Relaxed point defects in TmVO4 (I41/a)

Each is one defect in a periodic cell, named by the atoms that it adds and removes. Nearby atoms may have rearranged, and its site needn't be the most stable one. Unless it was free, the lattice is the bulk crystal's, which may come from another functional.

One O vacancy (O39Tm10V10, charge +1, atomic moments summing to 0.9 μB), loosely relaxed in r2SCAN:
59
Lattice="7.4567 2.4856 -5.4953 -2.4856 7.4567 -5.4953 7.4567 2.4856 5.4953" pbc="T T T"
O 5.785 9.965 -8.665
O 8.303 9.795 -7.795
O 6.69 7.478 -7.73
Tm 4.929 8.665 -6.903
V 7.455 6.227 -6.806
O 3.787 6.946 -5.992
O 6.351 10.36 -5.981
O 6.193 5.44 -5.929
O 8.752 6.953 -5.908
O 6.22 2.981 -4.983
O 3.742 4.494 -5.033
O 8.78 4.456 -5.022
O 1.28 7.871 -5.026
O 6.226 7.923 -5.018
O 3.736 9.446 -4.967
O 8.82 9.38 -4.922
V 7.125 9.359 -4.752
Tm 10.021 6.158 -4.178
V 2.487 3.692 -4.136
V 7.494 3.745 -4.102
Tm 0.019 6.175 -4.101
Tm 5.016 6.202 -4.118
V 2.507 8.622 -4.08
Tm 9.944 11.22 -4.141
O 6.629 10.105 -3.306
O 3.251 2.467 -3.19
O 1.754 4.959 -3.22
O 6.755 5.052 -3.229
O 3.322 7.386 -3.21
O 11.651 10.013 -3.235
O 10.512 7.499 -2.385
O 5.738 2.453 -2.279
O 4.269 4.979 -2.258
O 9.133 5.206 -2.296
O 5.853 7.436 -2.287
O 9.147 9.982 -2.253
O 0.715 2.473 -2.233
V 10.138 3.863 -1.698
Tm 2.468 1.232 -1.378
V 4.972 3.692 -1.362
Tm 2.522 6.174 -1.38
V 5.002 8.676 -1.402
V 9.891 8.724 -1.351
Tm 7.407 6.124 -1.269
Tm 12.407 6.199 -1.298
O 6.261 4.415 -0.45
O 11.282 4.481 -0.461
O 3.764 7.903 -0.482
O 8.594 7.904 -0.524
O 6.243 9.434 -0.474
O 3.716 2.915 -0.45
O 3.728 5.424 0.44
O 8.639 5.402 0.525
O 6.251 6.896 0.557
V 4.916 6.216 1.406
Tm 7.31 3.832 1.47
O 5.592 4.912 2.341
O 4.078 2.348 2.393
O 6.669 2.507 3.241

One V vacancy (O40Tm10V9, charge -4, atomic moments summing to 0.8 μB), loosely relaxed in r2SCAN:
59
Lattice="7.4567 2.4856 -5.4953 -2.4856 7.4567 -5.4953 7.4567 2.4856 5.4953" pbc="T T T"
O 6.108 9.883 -8.414
O 8.205 9.855 -7.808
O 6.796 7.301 -7.579
Tm 5.084 8.587 -6.841
V 7.597 5.983 -6.617
O 6.144 5.382 -5.884
O 3.77 6.932 -5.945
O 8.709 7.205 -5.887
O 1.206 7.983 -5.056
O 3.763 4.43 -5.039
O 3.807 9.431 -5.043
O 6.135 7.95 -4.919
O 8.73 9.533 -4.943
Tm 9.846 6.185 -4.22
V 2.496 8.732 -4.172
Tm 10.072 11.212 -4.197
V 2.474 3.705 -4.144
Tm 0.014 6.184 -4.141
V 7.455 8.737 -4.103
Tm 4.978 6.177 -3.979
O 3.294 2.408 -3.327
O 1.707 5.003 -3.305
O 3.172 7.448 -3.253
O 8.161 7.443 -3.195
O 11.749 9.946 -3.193
O 6.731 10.014 -3.203
O 6.341 5.011 -2.859
O 5.929 2.406 -2.362
O 0.791 2.484 -2.399
O 4.008 5.032 -2.287
O 9.063 5.061 -2.344
O 10.67 7.418 -2.262
O 9.247 9.977 -2.264
O 5.609 7.606 -2.098
V 5.23 3.856 -1.638
V 9.751 3.708 -1.538
Tm 2.526 1.354 -1.38
Tm 12.442 6.141 -1.357
Tm 2.463 6.21 -1.362
Tm 7.308 6.261 -1.402
V 9.95 8.693 -1.365
V 4.827 8.929 -1.13
O 3.935 3.026 -0.719
O 11.067 4.431 -0.672
O 8.652 7.958 -0.489
O 8.663 2.967 -0.409
O 6.229 4.508 -0.371
O 3.697 7.714 -0.41
O 6.295 9.53 -0.419
O 1.301 2.362 0.064
O 13.644 5.095 0.078
O 8.671 5.462 0.426
O 6.288 6.948 0.547
O 3.687 5.392 0.559
Tm 7.464 3.731 1.374
V 4.98 6.158 1.389
O 4.175 2.545 2.185
O 5.713 4.898 2.3
O 6.675 2.504 3.105

One interstitial Tm atom (O40Tm11V10, charge +2, atomic moments summing to 1 μB), loosely relaxed in r2SCAN:
61
Lattice="7.4567 2.4856 -5.4953 -2.4856 7.4567 -5.4953 7.4567 2.4856 5.4953" pbc="T T T"
O 5.868 10.054 -8.717
O 8.274 9.718 -7.889
O 6.718 7.437 -7.752
V 7.467 6.183 -6.843
Tm 5.042 8.728 -6.829
O 8.735 6.989 -5.962
O 6.19 5.431 -5.945
O 3.755 6.995 -5.943
O 8.734 4.539 -5.066
O 1.212 7.887 -5.063
O 6.229 2.987 -4.997
O 3.753 4.514 -5.015
O 6.195 7.91 -5.016
O 3.724 9.435 -4.998
O 8.663 9.386 -4.879
Tm -0.021 6.171 -4.161
Tm 9.969 6.255 -4.162
V 7.481 3.813 -4.13
Tm 4.972 6.214 -4.124
V 2.468 8.615 -4.132
V 2.544 3.915 -3.98
V 7.409 8.511 -3.988
Tm 10.292 11.187 -4.038
O 3.327 2.485 -3.226
O 6.655 5.001 -3.192
O 1.71 5.104 -3.156
O 8.235 7.322 -3.155
O 3.288 7.424 -3.193
O 6.626 9.935 -3.226
O 11.8 10.006 -3.168
O 9.124 5.191 -2.403
O 0.754 2.437 -2.297
O 5.817 2.455 -2.257
O 4.136 4.958 -2.333
O 5.803 7.463 -2.328
O 10.684 7.472 -2.259
O 9.195 9.989 -2.296
V 9.939 3.726 -1.946
V 4.962 3.719 -1.42
V 4.984 8.705 -1.416
Tm 2.488 1.239 -1.319
Tm 7.469 6.172 -1.342
Tm 12.362 6.181 -1.337
Tm 2.478 6.254 -1.342
V 9.937 8.727 -1.349
O 8.582 3.108 -0.691
O 11.299 4.351 -0.695
O 3.721 2.973 -0.498
O 8.665 7.926 -0.471
O 6.226 9.452 -0.496
O 6.138 4.508 -0.437
O 3.804 7.92 -0.435
O 3.673 5.526 0.498
O 6.276 6.898 0.501
O 8.75 5.528 0.617
Tm 9.945 3.726 0.715
V 4.974 6.211 1.385
Tm 7.117 3.722 1.455
O 4.085 2.375 2.272
O 5.606 4.901 2.327
O 6.62 2.513 3.238

One interstitial V atom (O40Tm10V11, charge +5), loosely relaxed in r2SCAN:
61
Lattice="7.4567 2.4856 -5.4953 -2.4856 7.4567 -5.4953 7.4567 2.4856 5.4953" pbc="T T T"
O 5.862 10.079 -8.671
O 8.316 9.809 -7.95
O 6.757 7.476 -7.687
V 7.458 6.211 -6.771
Tm 4.976 8.717 -6.828
O 6.154 5.476 -5.962
O 3.796 6.953 -5.963
O 8.572 7.322 -5.708
O 8.693 4.64 -5.119
O 1.26 7.78 -5.122
O 6.268 3.003 -5.015
O 3.843 4.468 -4.958
O 6.104 7.961 -4.96
O 3.681 9.421 -5.01
O 8.733 9.777 -4.954
V 2.309 4.042 -4.4
V 7.638 8.382 -4.401
V 7.501 3.836 -4.138
Tm -0.071 6.171 -4.137
Tm 4.975 6.214 -4.06
Tm 10.016 6.253 -4.133
V 2.446 8.588 -4.139
Tm 10.298 11.198 -4.027
O 6.742 10.068 -3.543
O 6.668 5.017 -3.217
O 3.276 7.404 -3.221
O 1.774 4.95 -3.127
O 8.174 7.469 -3.131
O 11.826 10.013 -3.139
O 9.083 5.102 -2.456
O 0.746 2.524 -2.234
O 5.723 2.452 -2.249
O 4.222 5.005 -2.233
O 5.722 7.421 -2.235
O 10.644 7.435 -2.19
O 9.196 9.897 -2.234
V 9.958 3.738 -1.892
V 4.939 3.718 -1.363
Tm 7.362 6.131 -1.353
Tm 2.586 6.291 -1.353
V 5.007 8.708 -1.363
Tm 2.49 1.242 -1.338
Tm 12.43 6.2 -1.33
V 9.947 8.701 -1.273
O 8.878 3.011 -0.638
O 11.024 4.45 -0.631
O 3.624 2.985 -0.502
O 6.324 9.443 -0.505
O 6.189 4.452 -0.421
O 3.759 7.969 -0.422
O 8.83 7.589 -0.211
O 8.67 5.133 0.54
O 3.648 5.551 0.531
O 6.295 6.873 0.53
V 9.942 3.723 0.8
V 4.971 6.213 1.412
Tm 7.105 3.718 1.472
O 10.658 4.84 1.95
O 4.076 2.337 2.33
O 5.576 4.898 2.357
O 6.705 2.514 3.245

One interstitial V atom (O40Tm10V11, charge +4, atomic moments summing to 0.9 μB), loosely relaxed in r2SCAN:
61
Lattice="7.4567 2.4856 -5.4953 -2.4856 7.4567 -5.4953 7.4567 2.4856 5.4953" pbc="T T T"
O 5.841 10.055 -8.689
O 8.3 9.784 -7.902
O 6.733 7.475 -7.704
V 7.46 6.237 -6.767
Tm 4.967 8.704 -6.841
O 6.164 5.48 -5.954
O 3.784 6.948 -5.954
O 8.556 7.3 -5.702
O 8.712 4.602 -5.101
O 1.238 7.822 -5.1
O 6.256 3.002 -5.023
O 3.84 4.484 -4.972
O 6.107 7.944 -4.973
O 3.694 9.423 -5.019
O 8.722 9.74 -4.987
V 2.377 3.968 -4.303
V 7.573 8.455 -4.306
V 7.497 3.824 -4.138
Tm -0.039 6.173 -4.136
Tm 4.974 6.214 -4.065
Tm 9.986 6.251 -4.134
V 2.451 8.602 -4.139
Tm 10.252 11.213 -4.042
O 6.769 10.054 -3.529
O 6.679 5.018 -3.213
O 3.265 7.404 -3.216
O 11.784 10.004 -3.155
O 1.762 4.957 -3.119
O 8.184 7.465 -3.121
O 9.099 5.123 -2.411
O 5.715 2.454 -2.253
O 0.754 2.538 -2.224
O 4.214 4.995 -2.25
O 5.728 7.428 -2.248
O 10.667 7.434 -2.209
O 9.188 9.884 -2.221
V 9.956 3.733 -1.86
Tm 2.489 1.242 -1.376
V 4.941 3.723 -1.361
V 5.006 8.704 -1.36
Tm 7.391 6.144 -1.34
Tm 12.438 6.21 -1.344
Tm 2.558 6.279 -1.339
V 9.946 8.673 -1.27
O 8.781 3.003 -0.629
O 11.114 4.459 -0.621
O 3.621 2.989 -0.512
O 6.329 9.437 -0.517
O 6.189 4.464 -0.421
O 3.757 7.96 -0.422
O 8.847 7.612 -0.206
O 8.683 5.17 0.508
O 3.663 5.526 0.521
O 6.281 6.899 0.521
V 9.943 3.725 0.67
V 4.972 6.213 1.409
Tm 7.152 3.703 1.457
O 10.634 4.857 1.969
O 4.1 2.361 2.314
O 5.617 4.906 2.34
O 6.716 2.513 3.241

O in place of one Tm atom (O41Tm9V10, charge +1), loosely relaxed in r2SCAN:
60
Lattice="7.4567 2.4856 -5.4953 -2.4856 7.4567 -5.4953 7.4567 2.4856 5.4953" pbc="T T T"
O 5.744 9.919 -8.68
O 8.284 9.973 -7.795
O 6.684 7.516 -7.742
V 7.415 6.266 -6.779
Tm 5.025 8.733 -6.823
O 6.084 5.446 -5.984
O 3.757 7.024 -5.93
O 8.729 7.034 -5.898
O 3.599 9.43 -5.145
O 6.179 2.94 -4.959
O 8.664 4.509 -5.009
O 6.183 7.908 -5.007
O 3.784 4.456 -4.941
O 1.154 8.03 -4.932
O 8.755 9.491 -4.946
V 2.441 3.738 -4.1
V 7.445 3.722 -4.072
Tm 0.034 6.236 -4.064
Tm 4.986 6.197 -4.113
Tm 9.908 6.24 -4.096
V 2.474 8.689 -4.07
V 7.451 8.69 -4.096
Tm 9.787 11.292 -4.052
O 3.15 2.448 -3.153
O 1.722 5.046 -3.203
O 3.276 7.422 -3.208
O 8.249 7.426 -3.19
O 11.614 10.069 -3.244
O 6.714 4.982 -3.139
O 6.688 9.734 -3.008
O 5.682 2.502 -2.261
O 9.267 5.012 -2.297
O 0.661 2.573 -2.2
O 4.229 4.989 -2.181
O 5.752 7.309 -2.243
O 10.791 7.483 -2.249
O 9.202 10.056 -2.203
V 5.133 8.725 -1.473
Tm 2.351 1.254 -1.39
Tm 2.4 6.196 -1.378
Tm 7.59 6.245 -1.384
V 9.973 8.748 -1.375
V 4.867 3.662 -1.324
V 9.96 3.732 -1.347
Tm 12.423 6.18 -1.267
O 8.761 2.93 -0.498
O 3.571 2.955 -0.502
O 11.285 4.47 -0.467
O 8.693 8.028 -0.466
O 6.339 4.453 -0.44
O 3.838 7.834 -0.392
O 6.26 9.445 -0.408
O 8.782 5.537 0.359
O 3.767 5.375 0.483
O 6.301 6.919 0.526
V 4.638 6.792 0.845
O 6.676 3.952 0.935
O 5.897 4.404 1.785
O 4.334 2.687 2.224
O 6.646 2.406 3.318

O in place of one Tm atom (O41Tm9V10, charge -1), loosely relaxed in r2SCAN:
60
Lattice="7.4567 2.4856 -5.4953 -2.4856 7.4567 -5.4953 7.4567 2.4856 5.4953" pbc="T T T"
O 5.743 9.922 -8.732
O 8.267 9.897 -7.816
O 6.634 7.577 -7.742
Tm 4.911 8.823 -6.838
V 7.24 6.485 -6.607
O 3.792 6.934 -6
O 8.77 6.959 -5.992
O 6.308 10.338 -6.026
O 6.076 5.392 -5.937
O 6.309 7.759 -5.158
O 8.689 4.48 -5.096
O 3.642 9.374 -5.126
O 6.2 2.909 -5.026
O 3.809 4.421 -5.022
O 1.186 7.972 -5.027
O 8.796 9.409 -4.992
V 7.454 3.708 -4.152
V 2.487 3.712 -4.142
Tm 0.05 6.249 -4.142
Tm 4.935 6.173 -4.116
Tm 9.979 6.153 -4.129
V 7.501 8.648 -4.131
V 2.494 8.701 -4.12
Tm 9.896 11.195 -4.123
O 1.686 5.006 -3.287
O 6.705 4.98 -3.258
O 3.148 2.37 -3.223
O 3.256 7.39 -3.247
O 8.263 7.364 -3.24
O 11.677 10 -3.245
O 6.784 9.762 -3.131
O 5.703 2.461 -2.33
O 4.135 4.963 -2.345
O 9.204 4.955 -2.334
O 5.742 7.328 -2.27
O 10.795 7.44 -2.343
O 9.244 10.004 -2.263
O 0.515 2.661 -2.249
Tm 2.474 1.195 -1.401
V 4.922 3.72 -1.41
V 9.975 3.7 -1.4
Tm 7.497 6.134 -1.391
Tm 12.436 6.132 -1.368
Tm 2.506 6.21 -1.422
V 9.987 8.69 -1.416
V 5.019 8.612 -1.339
O 6.145 4.52 -0.587
O 3.628 2.959 -0.516
O 11.311 4.396 -0.513
O 8.694 7.979 -0.54
O 6.284 9.416 -0.46
O 3.836 7.763 -0.335
O 8.882 5.527 0.259
O 3.709 5.385 0.452
O 6.322 6.935 0.518
V 4.908 6.318 1.258
O 7.171 4.764 2.079
O 4.242 2.554 2.261
O 5.764 5.015 2.356
O 6.644 2.331 3.345

O in place of one Tm atom (O41Tm9V10, charge -3), loosely relaxed in r2SCAN:
60
Lattice="7.4567 2.4856 -5.4953 -2.4856 7.4567 -5.4953 7.4567 2.4856 5.4953" pbc="T T T"
O 5.739 9.94 -8.731
O 8.288 9.948 -7.837
O 6.776 7.64 -7.68
Tm 4.966 8.724 -6.856
V 7.434 6.238 -6.843
O 6.289 10.376 -6.066
O 3.834 6.874 -6.011
O 8.721 7.015 -5.932
O 6.292 5.409 -5.801
O 3.586 9.355 -5.173
O 6.191 2.912 -5.019
O 3.798 4.443 -5.02
O 8.767 4.474 -5.01
O 6.102 7.946 -4.998
O 1.183 7.967 -5.022
O 8.745 9.449 -5.006
V 7.46 3.729 -4.156
V 2.501 3.703 -4.105
Tm 0.015 6.241 -4.121
Tm 4.971 6.203 -4.115
Tm 9.949 6.205 -4.14
V 2.476 8.712 -4.113
V 7.441 8.668 -4.139
Tm 9.967 11.127 -4.13
O 1.712 5.031 -3.282
O 3.264 7.4 -3.267
O 8.197 7.365 -3.251
O 3.261 2.373 -3.244
O 6.704 4.962 -3.222
O 11.751 9.981 -3.247
O 6.814 9.79 -3.079
O 13.182 7.865 -2.605
O 4.123 4.959 -2.36
O 5.737 2.424 -2.335
O 9.193 5 -2.306
O 10.664 7.367 -2.285
O 9.28 9.996 -2.257
O 0.846 2.579 -2.19
O 5.72 7.339 -2.244
V 4.93 3.695 -1.464
Tm 2.465 1.229 -1.411
V 9.975 3.73 -1.408
Tm 2.46 6.195 -1.397
Tm 7.493 6.178 -1.377
V 9.974 8.677 -1.395
Tm 12.453 6.155 -1.328
V 4.988 8.647 -1.345
O 6.142 4.544 -0.678
O 3.642 2.996 -0.52
O 11.28 4.437 -0.491
O 8.646 8.006 -0.522
O 3.715 7.852 -0.448
O 6.232 9.475 -0.444
O 8.834 5.552 0.338
O 6.282 7.022 0.444
O 3.67 5.464 0.487
V 5.025 6.189 1.293
O 5.992 4.663 1.636
O 4.225 2.575 2.276
O 6.656 2.389 3.31

O in place of one Tm atom (O41Tm9V10, charge -5), relaxed in r2SCAN:
60
Lattice="7.4567 2.4856 -5.4953 -2.4856 7.4567 -5.4953 7.4567 2.4856 5.4953" pbc="T T T"
O 5.759 9.935 -8.716
O 8.342 9.95 -7.852
O 6.709 7.624 -7.708
V 7.423 6.29 -6.82
Tm 4.963 8.774 -6.813
O 6.368 10.353 -6.099
O 3.805 6.905 -6.004
O 6.194 5.426 -5.918
O 8.689 7.095 -5.896
O 3.501 9.346 -5.206
O 6.211 2.938 -5.027
O 3.844 4.455 -5.02
O 8.706 4.513 -5.024
O 6.093 7.923 -5
O 1.13 7.963 -5.022
O 8.77 9.492 -4.968
V 2.528 3.725 -4.103
V 7.457 3.725 -4.124
Tm 0.007 6.221 -4.117
Tm 4.964 6.2 -4.117
Tm 9.929 6.22 -4.134
V 2.443 8.695 -4.103
V 7.455 8.66 -4.142
Tm 9.957 11.175 -4.133
O 1.689 5.038 -3.28
O 3.283 7.384 -3.279
O 3.261 2.36 -3.248
O 6.672 4.972 -3.219
O 8.189 7.349 -3.227
O 11.698 10.048 -3.228
O 6.799 9.724 -3.046
O 4.086 4.962 -2.356
O 5.755 2.46 -2.33
O 9.159 4.993 -2.33
O 5.718 7.285 -2.214
O 10.636 7.382 -2.246
O 9.249 10.014 -2.245
O 0.833 2.633 -2.147
Tm 2.416 1.23 -1.428
V 4.892 3.695 -1.434
V 10.024 3.76 -1.433
Tm 2.485 6.211 -1.372
Tm 12.502 6.221 -1.431
V 9.942 8.697 -1.373
Tm 7.467 6.133 -1.32
V 5.007 8.617 -1.322
O 6.059 4.555 -0.599
O 3.56 2.982 -0.54
O 11.357 4.47 -0.541
O 8.622 8.001 -0.511
O 3.739 7.813 -0.399
O 6.234 9.485 -0.422
O 8.929 5.556 0.288
O 3.66 5.414 0.525
O 6.336 6.986 0.493
O 7.455 3.729 1.359
V 4.973 6.25 1.351
O 4.199 2.607 2.245
O 5.63 5.188 2.45
O 6.624 2.328 3.349

O in place of one Tm atom (O41Tm9V10, charge +2, atomic moments summing to 0.8 μB), loosely relaxed in r2SCAN:
60
Lattice="7.4567 2.4856 -5.4953 -2.4856 7.4567 -5.4953 7.4567 2.4856 5.4953" pbc="T T T"
O 5.724 9.91 -8.678
O 6.674 7.512 -7.758
O 8.253 9.944 -7.773
V 7.409 6.262 -6.798
Tm 5.072 8.792 -6.807
O 6.076 5.462 -5.982
O 3.76 7.046 -5.951
O 8.687 7.033 -5.884
O 3.535 9.359 -5.185
O 6.2 2.919 -4.986
O 8.652 4.49 -5.012
O 1.151 7.942 -4.969
O 6.167 7.959 -5.008
O 8.788 9.499 -4.98
O 3.82 4.508 -4.945
V 7.438 3.716 -4.073
V 2.519 3.793 -4.084
Tm 0.012 6.227 -4.052
Tm 5.014 6.238 -4.098
Tm 9.906 6.202 -4.11
V 2.434 8.632 -4.061
V 7.488 8.699 -4.133
Tm 9.835 11.255 -4.088
O 3.133 2.425 -3.236
O 1.741 5.027 -3.179
O 3.263 7.38 -3.194
O 8.263 7.433 -3.197
O 11.627 9.997 -3.214
O 6.68 4.969 -3.146
O 6.797 9.81 -3.082
O 9.231 5.011 -2.312
O 5.742 7.354 -2.251
O 10.824 7.467 -2.254
O 5.653 2.481 -2.249
O 0.668 2.565 -2.204
O 4.239 4.927 -2.187
O 9.193 9.971 -2.201
Tm 7.52 6.23 -1.46
Tm 2.317 1.248 -1.397
V 9.986 3.765 -1.363
V 5.075 8.676 -1.371
V 10.01 8.691 -1.375
V 4.871 3.638 -1.275
Tm 2.419 6.185 -1.345
Tm 12.498 6.164 -1.329
O 3.542 2.915 -0.53
O 8.77 3.042 -0.458
O 11.308 4.509 -0.479
O 8.734 7.888 -0.429
O 6.295 9.431 -0.438
O 6.303 4.512 -0.35
O 3.848 7.768 -0.3
O 8.804 5.649 0.288
O 3.717 5.33 0.432
O 6.307 6.985 0.461
V 4.7 6.656 0.931
O 6.572 4.173 1.044
O 5.809 4.829 1.859
O 4.282 2.582 2.244
O 6.69 2.373 3.315

O in place of one Tm atom (O41Tm9V10, charge -2, atomic moments summing to 0.9 μB), loosely relaxed in r2SCAN:
60
Lattice="7.4567 2.4856 -5.4953 -2.4856 7.4567 -5.4953 7.4567 2.4856 5.4953" pbc="T T T"
O 5.759 9.935 -8.71
O 8.277 9.917 -7.801
O 6.715 7.546 -7.705
V 7.445 6.239 -6.797
Tm 4.977 8.755 -6.825
O 3.825 6.904 -6.011
O 6.205 5.399 -5.888
O 8.737 7.008 -5.924
O 3.629 9.373 -5.132
O 6.21 2.885 -5.017
O 3.797 4.438 -5.004
O 8.736 4.476 -5.03
O 6.145 7.928 -5.008
O 1.193 7.987 -4.995
O 8.748 9.46 -5.002
V 2.489 3.712 -4.103
V 7.463 3.709 -4.142
Tm 4.969 6.207 -4.121
Tm 9.951 6.175 -4.123
Tm 0.047 6.253 -4.104
V 2.497 8.722 -4.098
V 7.454 8.677 -4.12
Tm 9.91 11.173 -4.109
O 6.715 4.978 -3.26
O 11.701 10.056 -3.259
O 3.226 2.39 -3.219
O 1.698 5.018 -3.25
O 3.265 7.403 -3.235
O 8.232 7.382 -3.232
O 6.786 9.802 -3.084
O 13.031 7.842 -2.859
O 4.137 4.976 -2.352
O 5.735 2.427 -2.336
O 9.214 4.973 -2.304
O 5.757 7.342 -2.253
O 10.69 7.367 -2.257
O 9.256 9.995 -2.252
O 0.748 2.555 -2.201
V 4.936 3.702 -1.467
Tm 2.459 1.25 -1.401
V 9.982 3.713 -1.385
Tm 2.47 6.184 -1.396
Tm 7.527 6.17 -1.395
V 9.972 8.686 -1.389
Tm 12.445 6.142 -1.293
V 5.05 8.634 -1.337
O 6.192 4.52 -0.727
O 8.776 2.937 -0.527
O 3.661 2.989 -0.506
O 11.316 4.427 -0.491
O 8.678 8 -0.488
O 6.277 9.465 -0.447
O 3.885 7.722 -0.317
O 8.834 5.53 0.346
O 6.353 7.007 0.445
O 3.63 5.42 0.48
V 4.88 6.42 1.121
O 5.894 4.7 1.522
O 4.266 2.605 2.281
O 6.645 2.336 3.352

O in place of one Tm atom (O41Tm9V10, charge -4, atomic moments summing to 0.8 μB), loosely relaxed in r2SCAN:
60
Lattice="7.4567 2.4856 -5.4953 -2.4856 7.4567 -5.4953 7.4567 2.4856 5.4953" pbc="T T T"
O 5.753 9.926 -8.716
O 8.321 9.951 -7.846
O 6.717 7.601 -7.711
V 7.435 6.281 -6.822
Tm 4.956 8.745 -6.836
O 6.342 10.351 -6.087
O 3.807 6.895 -6.004
O 6.203 5.436 -5.924
O 8.689 7.078 -5.9
O 3.527 9.343 -5.204
O 6.203 2.945 -5.025
O 3.837 4.457 -5.018
O 8.713 4.504 -5.025
O 6.097 7.93 -5.004
O 1.149 7.967 -5.016
O 8.765 9.483 -4.978
V 2.525 3.731 -4.108
V 7.458 3.721 -4.126
Tm 0.007 6.219 -4.122
Tm 4.966 6.206 -4.116
Tm 9.936 6.214 -4.134
V 2.454 8.7 -4.111
V 7.456 8.659 -4.137
Tm 9.948 11.177 -4.133
O 1.696 5.037 -3.272
O 3.272 7.395 -3.273
O 3.249 2.369 -3.25
O 6.682 4.977 -3.224
O 8.191 7.344 -3.237
O 11.699 10.04 -3.238
O 6.811 9.726 -3.037
O 4.099 4.965 -2.352
O 5.748 2.462 -2.327
O 9.17 4.982 -2.327
O 0.832 2.621 -2.159
O 5.709 7.303 -2.214
O 10.628 7.374 -2.249
O 9.259 10.016 -2.248
Tm 2.437 1.226 -1.418
V 4.903 3.705 -1.436
V 10.006 3.746 -1.425
Tm 2.488 6.214 -1.373
Tm 12.48 6.22 -1.414
V 9.943 8.694 -1.378
Tm 7.47 6.157 -1.338
V 4.998 8.629 -1.319
O 6.075 4.564 -0.602
O 3.579 2.986 -0.539
O 11.328 4.463 -0.539
O 8.62 8.012 -0.511
O 3.737 7.823 -0.399
O 6.233 9.479 -0.423
O 8.917 5.575 0.284
O 3.666 5.419 0.52
O 6.328 6.977 0.494
O 7.452 3.745 1.392
V 4.972 6.247 1.352
O 4.212 2.595 2.249
O 5.615 5.183 2.458
O 6.618 2.343 3.35

O in place of one V atom (O41Tm10V9, charge +1), loosely relaxed in r2SCAN:
60
Lattice="7.4567 2.4856 -5.4953 -2.4856 7.4567 -5.4953 7.4567 2.4856 5.4953" pbc="T T T"
O 6.521 9.934 -8.298
O 7.928 9.904 -7.795
O 6.805 7.362 -7.724
V 7.498 6.094 -6.759
Tm 5.057 8.643 -6.833
O 6.025 5.465 -6.05
O 3.699 6.985 -5.968
O 8.836 7.013 -6.017
O 8.499 4.814 -5.259
O 3.746 4.423 -5.069
O 1.135 7.919 -5.047
O 6.192 7.905 -5.031
O 3.763 9.423 -4.998
O 8.736 9.465 -5.019
O 6.346 3.154 -4.891
O 7.223 3.876 -4.156
Tm 0.057 6.067 -4.221
Tm 4.86 6.226 -4.194
Tm 9.899 6.24 -4.159
V 2.414 8.712 -4.172
V 2.5 3.689 -4.125
V 7.448 8.714 -4.137
Tm 9.975 11.169 -4.061
O 6.597 4.882 -3.473
O 1.802 5.019 -3.281
O 3.283 2.436 -3.212
O 3.086 7.45 -3.191
O 8.167 7.426 -3.24
O 6.672 9.933 -3.182
O 11.781 10.042 -3.223
O 0.747 2.473 -2.357
O 5.847 2.412 -2.283
O 4.262 4.978 -2.291
O 5.636 7.387 -2.289
O 10.697 7.487 -2.339
O 9.181 9.981 -2.305
O 9.109 5.121 -2.243
Tm 2.419 1.248 -1.355
V 5.01 3.669 -1.416
Tm 2.545 6.187 -1.352
Tm 7.39 6.246 -1.412
Tm 12.381 6.244 -1.434
V 4.964 8.721 -1.381
V 9.915 8.709 -1.408
V 9.778 3.871 -1.294
O 3.748 2.94 -0.479
O 11.228 4.436 -0.548
O 6.27 4.456 -0.539
O 8.647 7.902 -0.549
O 3.69 8.037 -0.434
O 6.224 9.44 -0.444
O 8.659 2.977 -0.347
O 8.726 5.411 0.411
O 3.706 5.502 0.461
O 6.268 6.907 0.452
Tm 7.422 3.714 1.387
V 4.981 6.212 1.378
O 4.145 2.504 2.244
O 5.683 4.89 2.216
O 6.674 2.555 3.263

O in place of one V atom (O41Tm10V9, charge +3, atomic moments summing to 1.7 μB), loosely relaxed in r2SCAN:
60
Lattice="7.4567 2.4856 -5.4953 -2.4856 7.4567 -5.4953 7.4567 2.4856 5.4953" pbc="T T T"
O 5.891 10.079 -8.99
O 6.781 7.476 -7.793
O 8.145 9.911 -7.759
Tm 5.072 8.644 -6.945
V 7.433 6.168 -6.837
O 3.751 7.07 -6.009
O 6.182 5.389 -5.931
O 8.697 6.918 -5.915
O 3.857 4.472 -5.053
O 6.113 7.985 -5.052
O 1.224 7.986 -5.018
O 8.694 9.418 -4.99
O 8.727 4.375 -4.867
Tm 4.868 6.338 -4.256
O 7.834 3.642 -4.172
V 2.569 3.734 -4.142
Tm 0.135 6.174 -4.144
Tm 9.873 6.289 -4.055
V 2.423 8.727 -4.076
V 7.392 8.691 -4.116
Tm 9.824 11.11 -4.01
O 3.271 2.483 -3.192
O 1.967 5.023 -3.153
O 8.067 7.391 -3.198
O 3.179 7.46 -3.21
O 6.687 9.979 -3.227
O 11.677 9.981 -3.233
O 6.083 4.988 -2.947
O 4.868 4.763 -2.448
O 9.064 5.084 -2.263
O 10.677 7.456 -2.307
O 9.121 9.936 -2.251
O 0.759 2.432 -2.222
O 5.82 2.355 -2.238
O 5.577 7.438 -2.214
Tm 2.506 1.277 -1.388
V 9.854 3.787 -1.417
Tm 12.407 6.187 -1.41
V 9.961 8.715 -1.38
V 5.054 8.866 -1.43
Tm 2.317 6.242 -1.32
Tm 7.438 6.302 -1.29
V 5.264 3.314 -0.95
O 6.408 9.473 -0.594
O 8.592 3.011 -0.531
O 3.642 3.056 -0.476
O 3.601 8.219 -0.451
O 11.065 4.495 -0.435
O 6.28 4.579 -0.378
O 8.755 7.94 -0.422
O 13.656 4.66 0.031
O 6.083 2.17 0.357
O 3.698 5.591 0.363
O 8.653 5.55 0.547
O 6.234 7.072 0.485
V 4.979 6.239 1.343
Tm 7.492 3.814 1.381
O 4.12 2.508 2.313
O 5.696 4.958 2.266
O 6.706 2.524 3.058
